Relaxed crystal structures

BaAg2Se2 (I41/amd), relaxed in r2SCAN+rVV10:
{"group": "I4_1/amd", "origin": 2, "cell": {"a": 6.506, "c": 13.619}, "sites": [["Ag", "8c", 0, 0, 0], ["Ba", "4b", 0, 0.25, 0.375], ["Se", "8e", 0, 0.25, 0.1384]]}

BaPtSe6 (R-3), relaxed in r2SCAN+rVV10:
{"group": "R-3", "cell": {"a": 8.755, "c": 9.036}, "sites": [["Pt", "3a", 0, 0, 0], ["Ba", "3b", 0, 0, 0.5], ["Se", "18f", 0.2237, 0.0153, 0.1808]]}

BaTeSe6 (R-3), relaxed in r2SCAN+rVV10:
{"group": "R-3", "cell": {"a": 8.974, "c": 9.605}, "sites": [["Te", "3a", 0, 0, 0], ["Ba", "3b", 0, 0, 0.5], ["Se", "18f", 0.2395, 0.0196, 0.1958]]}

BaGe3Se6 (P1), relaxed in r2SCAN+rVV10:
{"group": "P1", "cell": {"a": 7.529, "b": 6.554, "c": 6.292, "alpha": 98.83, "beta": 114.41, "gamma": 88.42}, "sites": [["Ba", "1a", 0, 0, 0], ["Ge", "1a", 0.1566, 0.6029, 0.4881], ["Ge", "1a", 0.3986, 0.1198, 0.6846], ["Ge", "1a", 0.5533, 0.4332, 0.3467], ["Se", "1a", 0.0834, 0.2688, 0.565], ["Se", "1a", 0.4791, 0.0568, 0.3596], ["Se", "1a", 0.1915, 0.5154, 0.129], ["Se", "1a", 0.4256, 0.7943, 0.8167], ["Se", "1a", 0.6384, 0.3399, 0.9935], ["Se", "1a", 0.8847, 0.7939, 0.4211]]}

BaAgAsSe6 (R3), relaxed in r2SCAN+rVV10:
{"group": "R3", "cell": {"a": 8.98, "c": 12.104}, "sites": [["Ba", "3a", 0, 0, 0.5], ["As", "3a", 0, 0, 0.0007], ["Ag", "3a", 0, 0, 0.7945], ["Se", "9b", 0.2538, 0.1117, 0.1086], ["Se", "9b", 0.7656, 1.057, 0.7015]]}

Na2BaAg2Se3 (P-4m2), relaxed in r2SCAN+rVV10:
{"group": "P-4m2", "cell": {"a": 4.339, "c": 10.419}, "sites": [["Ba", "1a", 0, 0, 0], ["Se", "1d", 0, 0, 0.5], ["Se", "2f", 0.5, 0.5, 0.1691], ["Ag", "2g", 0, 0.5, 0.3316], ["Na", "2g", 0, 0.5, 0.66]]}

Na2BaAg2Se3 (P4mm), relaxed in r2SCAN+rVV10:
{"group": "P4mm", "cell": {"a": 4.33, "c": 10.566}, "sites": [["Ba", "1a", 0, 0, 0], ["Se", "1b", 0.5, 0.5, 0.1543], ["Ag", "2c", 0.5, 0, 0.3174], ["Se", "1a", 0, 0, 0.4782], ["Na", "2c", 0.5, 0, 0.6478], ["Se", "1b", 0.5, 0.5, 0.8211]]}
